Relaxed structures from a DFT study of these cases:
- O in place of one Ir atom in the top plane of the stepped Ir(211) surface
- O in place of one Ir atom 0.7 Å below the stepped Ir(211) surface
- O in place of one Ir atom 2.2 Å below the stepped Ir(211) surface
- O in place of one Ir atom 4.6 Å below the stepped Ir(211) surface

They can include metastable forms, forms that only their symmetry keeps from distorting, and reference structures, such as a clean host or a free molecule. Many lattices were held, and may come from another functional. Learned potentials proposed many of the starting structures, and made any amorphous part.

A slab (55 Ir and 1 O atoms), relaxed in rev-vdW-DF2 with the first 16 atoms held:
56
Lattice="8.6346 0 0 -1.7269 8.4602 0 0 0 23.7" pbc="T T F"
Ir 4.317 1.762 5.5
Ir 6.044 3.878 5.5
Ir -0.864 5.993 5.5
Ir 0.864 8.108 5.5
Ir 6.908 1.41 6.288
Ir 0 3.525 6.288
Ir 1.727 5.64 6.288
Ir 3.454 7.755 6.288
Ir 0.864 1.058 7.076
Ir 2.59 3.173 7.076
Ir 4.317 5.288 7.076
Ir 6.044 7.403 7.076
Ir 3.454 0.705 7.865
Ir 5.181 2.82 7.865
Ir 6.908 4.935 7.865
Ir 0 7.05 7.865
Ir 6.062 0.329 8.624
Ir 7.786 2.447 8.628
Ir 0.887 4.57 8.627
Ir 2.613 6.684 8.625
Ir 1.743 2.102 9.427
Ir 3.468 4.219 9.429
Ir 5.191 6.334 9.434
Ir -1.713 8.445 9.432
Ir 4.327 1.755 10.204
Ir 6.047 3.869 10.208
Ir -0.853 5.988 10.199
Ir 0.875 8.099 10.207
Ir 6.916 1.396 10.972
Ir -0.01 3.515 10.981
Ir 1.727 5.626 10.969
Ir 3.459 7.75 10.991
Ir 0.87 1.057 11.782
Ir 2.589 3.164 11.78
Ir 4.312 5.277 11.781
Ir 6.047 7.404 11.782
Ir 5.174 2.809 12.536
Ir 6.913 4.936 12.52
Ir 3.471 0.69 12.582
Ir 0.01 7.074 12.567
Ir 7.784 2.444 13.305
Ir 0.894 4.575 13.313
Ir 2.637 6.68 13.332
Ir 6.059 0.301 13.389
Ir 5.204 6.315 14.108
Ir 1.761 2.087 14.188
Ir 3.447 4.251 14.206
Ir 6.9 8.446 14.199
Ir 4.342 1.803 14.833
Ir -0.914 5.971 14.826
Ir 6.027 3.88 14.851
Ir 0.859 8.145 14.914
Ir 6.917 1.522 15.559
Ir -0.062 3.574 15.563
Ir 1.632 5.58 15.601
O 1.554 7.242 16.526

A slab (55 Ir and 1 O atoms), relaxed in rev-vdW-DF2 with the first 16 atoms held:
56
Lattice="8.6346 0 0 -1.7269 8.4602 0 0 0 23.7" pbc="T T F"
Ir 4.317 1.762 5.5
Ir 6.044 3.878 5.5
Ir -0.864 5.993 5.5
Ir 0.864 8.108 5.5
Ir 6.908 1.41 6.288
Ir 0 3.525 6.288
Ir 1.727 5.64 6.288
Ir 3.454 7.755 6.288
Ir 0.864 1.058 7.076
Ir 2.59 3.173 7.076
Ir 4.317 5.288 7.076
Ir 6.044 7.403 7.076
Ir 3.454 0.705 7.865
Ir 5.181 2.82 7.865
Ir 6.908 4.935 7.865
Ir 0 7.05 7.865
Ir 6.062 0.331 8.63
Ir 7.79 2.445 8.628
Ir 0.89 4.569 8.628
Ir 2.615 6.685 8.63
Ir 1.742 2.103 9.425
Ir 3.471 4.218 9.432
Ir 5.189 6.338 9.434
Ir -1.712 8.445 9.432
Ir 4.33 1.755 10.214
Ir 6.054 3.879 10.184
Ir -0.862 5.983 10.184
Ir 0.873 8.097 10.214
Ir 6.914 1.407 10.968
Ir -0.005 3.529 10.992
Ir 1.731 5.634 10.968
Ir 3.466 7.745 11.001
Ir 0.872 1.054 11.78
Ir 2.595 3.164 11.781
Ir 4.315 5.284 11.79
Ir 6.047 7.405 11.79
Ir 6.906 4.936 12.53
Ir 3.466 0.694 12.561
Ir 5.172 2.803 12.553
Ir 0.015 7.062 12.553
Ir 7.781 2.437 13.297
Ir 0.896 4.579 13.297
Ir 6.055 0.323 13.388
Ir 2.622 6.694 13.389
Ir 1.723 2.119 14.138
Ir 5.213 6.319 14.121
Ir 3.48 4.219 14.196
Ir -1.711 8.437 14.197
Ir 6.025 3.878 14.842
Ir -0.868 6.012 14.843
Ir 4.358 1.793 14.933
Ir 0.841 8.062 14.933
Ir 7.019 1.533 15.585
Ir -0.071 3.583 15.557
Ir 1.629 5.506 15.585
O 3.715 0.492 16.221

A slab (55 Ir and 1 O atoms), relaxed in rev-vdW-DF2 with the first 16 atoms held:
56
Lattice="8.6346 0 0 -1.7269 8.4602 0 0 0 23.7" pbc="T T F"
Ir 4.317 1.762 5.5
Ir 6.044 3.878 5.5
Ir -0.864 5.993 5.5
Ir 0.864 8.108 5.5
Ir 6.908 1.41 6.288
Ir 0 3.525 6.288
Ir 1.727 5.64 6.288
Ir 3.454 7.755 6.288
Ir 0.864 1.058 7.076
Ir 2.59 3.173 7.076
Ir 4.317 5.288 7.076
Ir 6.044 7.403 7.076
Ir 3.454 0.705 7.865
Ir 5.181 2.82 7.865
Ir 6.908 4.935 7.865
Ir 0 7.05 7.865
Ir 6.062 0.339 8.623
Ir 7.792 2.451 8.616
Ir 0.885 4.565 8.629
Ir 2.61 6.679 8.616
Ir 1.74 2.103 9.432
Ir 3.467 4.219 9.425
Ir 5.189 6.339 9.427
Ir -1.716 8.456 9.426
Ir 4.322 1.756 10.212
Ir 6.054 3.874 10.2
Ir -0.866 5.992 10.211
Ir 0.865 8.095 10.198
Ir 6.911 1.407 10.968
Ir 0.005 3.521 10.972
Ir 1.728 5.634 10.978
Ir 3.458 7.75 10.969
Ir 0.869 1.062 11.801
Ir 2.602 3.163 11.808
Ir 4.33 5.281 11.774
Ir 6.05 7.401 11.773
Ir 6.897 4.946 12.536
Ir 3.481 0.702 12.551
Ir 5.167 2.803 12.575
Ir 0 7.079 12.564
Ir 6.034 0.367 13.303
Ir 7.782 2.449 13.328
Ir 0.883 4.547 13.323
Ir 2.618 6.688 13.318
Ir 3.482 4.254 14.132
Ir 1.73 2.139 14.19
Ir 5.187 6.329 14.195
Ir 6.869 8.433 14.152
Ir 6.047 3.886 14.825
Ir -0.869 5.993 14.867
Ir 0.901 8.059 14.925
Ir 6.744 1.435 15.531
Ir 3.51 7.846 15.543
Ir -0.094 3.589 15.59
Ir 1.671 5.664 15.558
O 2.53 1.308 15.783

A slab (55 Ir and 1 O atoms), relaxed in rev-vdW-DF2 with the first 16 atoms held:
56
Lattice="8.6346 0 0 -1.7269 8.4602 0 0 0 23.7" pbc="T T F"
Ir 4.317 1.762 5.5
Ir 6.044 3.878 5.5
Ir -0.864 5.993 5.5
Ir 0.864 8.108 5.5
Ir 6.908 1.41 6.288
Ir 0 3.525 6.288
Ir 1.727 5.64 6.288
Ir 3.454 7.755 6.288
Ir 0.864 1.058 7.076
Ir 2.59 3.173 7.076
Ir 4.317 5.288 7.076
Ir 6.044 7.403 7.076
Ir 3.454 0.705 7.865
Ir 5.181 2.82 7.865
Ir 6.908 4.935 7.865
Ir 0 7.05 7.865
Ir 6.062 0.338 8.621
Ir 7.794 2.455 8.62
Ir 0.885 4.565 8.629
Ir 2.607 6.677 8.62
Ir 1.741 2.103 9.432
Ir 3.469 4.219 9.432
Ir 5.193 6.333 9.426
Ir -1.712 8.451 9.426
Ir 4.323 1.758 10.217
Ir 6.055 3.87 10.2
Ir -0.862 5.991 10.211
Ir 0.872 8.099 10.2
Ir 6.905 1.398 10.95
Ir 0.001 3.521 10.985
Ir 1.731 5.639 10.985
Ir 3.464 7.76 10.95
Ir 0.859 1.051 11.776
Ir 2.604 3.162 11.801
Ir 4.323 5.294 11.776
Ir 6.041 7.405 11.782
Ir 6.894 4.94 12.538
Ir -0.008 7.062 12.538
Ir 3.473 0.717 12.585
Ir 5.172 2.798 12.585
Ir 6.036 0.359 13.306
Ir 7.801 2.445 13.347
Ir 0.886 4.564 13.311
Ir 2.618 6.674 13.348
Ir 1.73 2.092 14.116
Ir 3.477 4.232 14.117
Ir 5.194 6.315 14.196
Ir -1.694 8.453 14.196
Ir 6.096 3.87 14.833
Ir -0.887 6.011 14.838
Ir 0.88 8.057 14.833
Ir 6.762 1.413 15.526
Ir 3.422 7.898 15.526
Ir -0.045 3.509 15.663
Ir 1.733 5.688 15.663
O 1.097 4.392 16.945

A slab (55 Ir and 1 O atoms), relaxed in rev-vdW-DF2 with the first 16 atoms held:
56
Lattice="8.6346 0 0 -1.7269 8.4602 0 0 0 23.7" pbc="T T F"
Ir 4.317 1.762 5.5
Ir 6.044 3.878 5.5
Ir -0.864 5.993 5.5
Ir 0.864 8.108 5.5
Ir 6.908 1.41 6.288
Ir 0 3.525 6.288
Ir 1.727 5.64 6.288
Ir 3.454 7.755 6.288
Ir 0.864 1.058 7.076
Ir 2.59 3.173 7.076
Ir 4.317 5.288 7.076
Ir 6.044 7.403 7.076
Ir 3.454 0.705 7.865
Ir 5.181 2.82 7.865
Ir 6.908 4.935 7.865
Ir 0 7.05 7.865
Ir 6.063 0.337 8.626
Ir 7.789 2.447 8.621
Ir 0.885 4.565 8.625
Ir 2.614 6.684 8.621
Ir 1.743 2.098 9.429
Ir 3.474 4.218 9.429
Ir 5.19 6.337 9.429
Ir -1.717 8.453 9.429
Ir 4.329 1.753 10.21
Ir 6.054 3.871 10.199
Ir -0.868 5.997 10.214
Ir 0.872 8.099 10.199
Ir 6.91 1.405 10.983
Ir 0.007 3.532 10.959
Ir 1.721 5.632 10.96
Ir 3.459 7.754 10.983
Ir 0.869 1.058 11.778
Ir 2.602 3.163 11.794
Ir 4.318 5.282 11.778
Ir 6.044 7.403 11.79
Ir 6.895 4.938 12.535
Ir -0.006 7.062 12.535
Ir 3.473 0.724 12.592
Ir 5.166 2.798 12.592
Ir 6.039 0.357 13.308
Ir 7.793 2.425 13.325
Ir 0.885 4.564 13.319
Ir 2.635 6.684 13.325
Ir 1.739 2.094 14.129
Ir 3.477 4.223 14.129
Ir 5.186 6.328 14.184
Ir -1.71 8.459 14.184
Ir 6.088 3.888 14.832
Ir 0.862 8.063 14.831
Ir -0.859 5.989 14.865
Ir 6.798 1.49 15.613
Ir -0.032 3.563 15.56
Ir 1.683 5.665 15.56
Ir 3.353 7.847 15.613
O 5.854 0.508 16.963

A slab (55 Ir and 1 O atoms), relaxed in rev-vdW-DF2 with the first 16 atoms held:
56
Lattice="8.6346 0 0 -1.7269 8.4602 0 0 0 23.7" pbc="T T F"
Ir 4.317 1.762 5.5
Ir 6.044 3.878 5.5
Ir -0.864 5.993 5.5
Ir 0.864 8.108 5.5
Ir 6.908 1.41 6.288
Ir 0 3.525 6.288
Ir 1.727 5.64 6.288
Ir 3.454 7.755 6.288
Ir 0.864 1.058 7.076
Ir 2.59 3.173 7.076
Ir 4.317 5.288 7.076
Ir 6.044 7.403 7.076
Ir 3.454 0.705 7.865
Ir 5.181 2.82 7.865
Ir 6.908 4.935 7.865
Ir 0 7.05 7.865
Ir 6.059 0.341 8.633
Ir 7.787 2.45 8.622
Ir 0.879 4.57 8.619
Ir 2.611 6.685 8.622
Ir 0.012 0.002 9.407
Ir 1.733 2.113 9.44
Ir 3.457 4.225 9.44
Ir 5.181 6.333 9.407
Ir 4.33 1.752 10.226
Ir 6.046 3.874 10.208
Ir -0.859 5.989 10.2
Ir 0.867 8.107 10.208
Ir 6.916 1.419 11.001
Ir -0.001 3.527 10.992
Ir 1.725 5.64 10.992
Ir 3.447 7.745 11
Ir 6.054 7.394 11.652
Ir 0.85 1.052 11.781
Ir 2.593 3.171 11.812
Ir 4.32 5.302 11.781
Ir 6.888 4.963 12.54
Ir -0.031 7.064 12.54
Ir 3.474 0.691 12.552
Ir 5.198 2.803 12.553
Ir 7.784 2.457 13.335
Ir 0.879 4.57 13.344
Ir 2.603 6.688 13.335
O 5.45 7.888 13.472
Ir 1.759 2.114 14.211
Ir 3.461 4.199 14.212
Ir 0.084 0.142 14.493
Ir 5.059 6.235 14.493
Ir 4.391 1.703 14.803
Ir 6.015 3.856 14.862
Ir -0.884 6.009 14.87
Ir 0.878 8.141 14.862
Ir 6.84 1.474 15.574
Ir -0.077 3.587 15.574
Ir 1.65 5.704 15.574
Ir 3.378 7.809 15.575

A slab (55 Ir and 1 O atoms), relaxed in rev-vdW-DF2 with the first 16 atoms held:
56
Lattice="8.6346 0 0 -1.7269 8.4602 0 0 0 23.7" pbc="T T F"
Ir 4.317 1.762 5.5
Ir 6.044 3.878 5.5
Ir -0.864 5.993 5.5
Ir 0.864 8.108 5.5
Ir 6.908 1.41 6.288
Ir 0 3.525 6.288
Ir 1.727 5.64 6.288
Ir 3.454 7.755 6.288
Ir 0.864 1.058 7.076
Ir 2.59 3.173 7.076
Ir 4.317 5.288 7.076
Ir 6.044 7.403 7.076
Ir 3.454 0.705 7.865
Ir 5.181 2.82 7.865
Ir 6.908 4.935 7.865
Ir 0 7.05 7.865
Ir 6.064 0.337 8.627
Ir 7.794 2.447 8.63
Ir 0.891 4.56 8.61
Ir 2.615 6.679 8.63
Ir 1.739 2.1 9.432
Ir 3.471 4.222 9.432
Ir 5.196 6.341 9.439
Ir -1.72 8.446 9.439
Ir 4.329 1.753 10.212
Ir 6.052 3.875 10.195
Ir -0.861 5.991 10.207
Ir 0.868 8.1 10.195
Ir 6.945 1.511 10.993
Ir 0.031 3.526 10.97
Ir 1.732 5.609 10.97
Ir 3.362 7.698 10.993
Ir 0.866 1.045 11.801
Ir 2.606 3.16 11.795
Ir 4.331 5.288 11.801
Ir 6.124 7.338 11.881
O 6.336 0.114 12.329
Ir 6.919 4.92 12.534
Ir 0.017 7.042 12.534
Ir 3.445 0.71 12.555
Ir 5.174 2.828 12.555
Ir 7.827 2.484 13.332
Ir 0.909 4.545 13.329
Ir 2.585 6.64 13.332
Ir 1.762 2.092 14.217
Ir 3.483 4.2 14.218
Ir 5.214 6.3 14.255
Ir -1.676 8.437 14.255
Ir 4.39 1.703 14.792
Ir 6.059 3.838 14.854
Ir -0.847 5.979 14.862
Ir 0.905 8.101 14.854
Ir 6.886 1.365 15.423
Ir 3.494 7.785 15.423
Ir -0.047 3.553 15.584
Ir 1.691 5.681 15.584

A slab (55 Ir and 1 O atoms), relaxed in rev-vdW-DF2 with the first 16 atoms held:
56
Lattice="8.6346 0 0 -1.7269 8.4602 0 0 0 23.7" pbc="T T F"
Ir 4.317 1.762 5.5
Ir 6.044 3.878 5.5
Ir -0.864 5.993 5.5
Ir 0.864 8.108 5.5
Ir 6.908 1.41 6.288
Ir 0 3.525 6.288
Ir 1.727 5.64 6.288
Ir 3.454 7.755 6.288
Ir 0.864 1.058 7.076
Ir 2.59 3.173 7.076
Ir 4.317 5.288 7.076
Ir 6.044 7.403 7.076
Ir 3.454 0.705 7.865
Ir 5.181 2.82 7.865
Ir 6.908 4.935 7.865
Ir 0 7.05 7.865
Ir 6.068 0.333 8.629
Ir 7.785 2.442 8.626
Ir 0.876 4.572 8.62
Ir 2.618 6.689 8.626
Ir 1.741 2.101 9.432
Ir 3.47 4.219 9.432
Ir 5.191 6.343 9.439
Ir -1.723 8.45 9.439
Ir 4.343 1.742 10.211
Ir 6.055 3.872 10.199
Ir -0.862 5.992 10.207
Ir 0.871 8.099 10.199
Ir 6.922 1.403 11.015
Ir 0.01 3.53 10.956
Ir 1.725 5.629 10.955
Ir 3.464 7.743 11.015
Ir 0.854 1.058 11.783
Ir 2.603 3.162 11.79
Ir 4.315 5.297 11.783
Ir 6.011 7.43 11.83
Ir 3.49 0.694 12.538
Ir 5.199 2.787 12.538
Ir 6.898 4.95 12.525
Ir -0.016 7.057 12.525
Ir 7.791 2.445 13.314
Ir 0.894 4.557 13.319
Ir 2.617 6.683 13.314
Ir 8.63 0.01 14.159
Ir 1.758 2.089 14.207
Ir 3.486 4.205 14.207
Ir 5.171 6.348 14.159
Ir 4.351 1.735 14.774
Ir 6.049 3.867 14.817
Ir -0.867 5.996 14.834
Ir 0.875 8.105 14.817
Ir -0.061 3.565 15.545
Ir 1.676 5.692 15.545
Ir 6.933 1.479 15.563
Ir 3.391 7.717 15.563
O 6.285 0.156 16.787

A slab (55 Ir and 1 O atoms), relaxed in rev-vdW-DF2 with the first 16 atoms held:
56
Lattice="8.6346 0 0 -1.7269 8.4602 0 0 0 23.7" pbc="T T F"
Ir 4.317 1.762 5.5
Ir 6.044 3.878 5.5
Ir -0.864 5.993 5.5
Ir 0.864 8.108 5.5
Ir 6.908 1.41 6.288
Ir 0 3.525 6.288
Ir 1.727 5.64 6.288
Ir 3.454 7.755 6.288
Ir 0.864 1.058 7.076
Ir 2.59 3.173 7.076
Ir 4.317 5.288 7.076
Ir 6.044 7.403 7.076
Ir 3.454 0.705 7.865
Ir 5.181 2.82 7.865
Ir 6.908 4.935 7.865
Ir 0 7.05 7.865
Ir 6.073 0.341 8.619
Ir 7.788 2.442 8.619
Ir 0.814 4.53 8.623
Ir 2.632 6.757 8.623
Ir 1.736 2.109 9.445
Ir 5.189 6.338 9.445
Ir -1.71 8.446 9.436
Ir 3.52 4.176 9.49
O 1.993 5.423 10
Ir 4.328 1.747 10.207
Ir 6.062 3.87 10.207
Ir -0.858 5.988 10.212
Ir 0.87 8.103 10.212
Ir 6.925 1.396 10.987
Ir -0.01 3.492 10.992
Ir 3.485 7.772 10.992
Ir 0.88 1.043 11.799
Ir 2.599 3.155 11.822
Ir 4.337 5.283 11.822
Ir 6.061 7.39 11.799
Ir 3.458 0.676 12.535
Ir 5.186 2.816 12.542
Ir 6.936 4.937 12.535
Ir 0.038 7.018 12.502
Ir 6.085 0.324 13.324
Ir 7.808 2.434 13.324
Ir 0.907 4.584 13.27
Ir 2.598 6.655 13.27
Ir 1.757 2.09 14.203
Ir 3.467 4.22 14.181
Ir 5.212 6.321 14.204
Ir -1.7 8.439 14.2
Ir 4.333 1.75 14.853
Ir 6.06 3.865 14.853
Ir -0.842 5.988 14.856
Ir 0.873 8.088 14.856
Ir -0.043 3.563 15.539
Ir 1.681 5.678 15.55
Ir 3.409 7.791 15.539
Ir 6.865 1.445 15.58

A slab (55 Ir and 1 O atoms), relaxed in rev-vdW-DF2 with the first 16 atoms held:
56
Lattice="8.6346 0 0 -1.7269 8.4602 0 0 0 23.7" pbc="T T F"
Ir 4.317 1.762 5.5
Ir 6.044 3.878 5.5
Ir -0.864 5.993 5.5
Ir 0.864 8.108 5.5
Ir 6.908 1.41 6.288
Ir 0 3.525 6.288
Ir 1.727 5.64 6.288
Ir 3.454 7.755 6.288
Ir 0.864 1.058 7.076
Ir 2.59 3.173 7.076
Ir 4.317 5.288 7.076
Ir 6.044 7.403 7.076
Ir 3.454 0.705 7.865
Ir 5.181 2.82 7.865
Ir 6.908 4.935 7.865
Ir 0 7.05 7.865
Ir 6.062 0.331 8.611
Ir 7.796 2.454 8.611
Ir 0.901 4.583 8.664
Ir 2.598 6.66 8.664
Ir 1.744 2.125 9.429
Ir 5.174 6.327 9.428
Ir -1.712 8.448 9.426
Ir 3.439 4.242 9.455
Ir 4.325 1.756 10.191
Ir 6.052 3.871 10.191
Ir -0.85 5.979 10.179
Ir 0.879 8.098 10.179
Ir 6.918 1.402 10.969
Ir -0.01 3.488 10.958
Ir 3.488 7.772 10.958
Ir 0.875 1.059 11.783
Ir 2.607 3.158 11.773
Ir 4.335 5.274 11.773
Ir 6.045 7.391 11.782
O 1.489 5.835 11.951
Ir 3.458 0.698 12.527
Ir 5.182 2.819 12.529
Ir 6.916 4.933 12.527
Ir -0.044 7.086 12.487
Ir 6.091 0.334 13.326
Ir 7.799 2.426 13.326
Ir 0.873 4.479 13.317
Ir 2.694 6.709 13.317
Ir 1.757 2.093 14.2
Ir 3.479 4.21 14.169
Ir 5.209 6.32 14.2
Ir -1.695 8.434 14.181
Ir 4.331 1.751 14.847
Ir 6.059 3.867 14.847
Ir -0.844 5.995 14.854
Ir 0.865 8.088 14.855
Ir 6.849 1.459 15.581
Ir -0.047 3.581 15.566
Ir 1.683 5.676 15.558
Ir 3.39 7.79 15.566
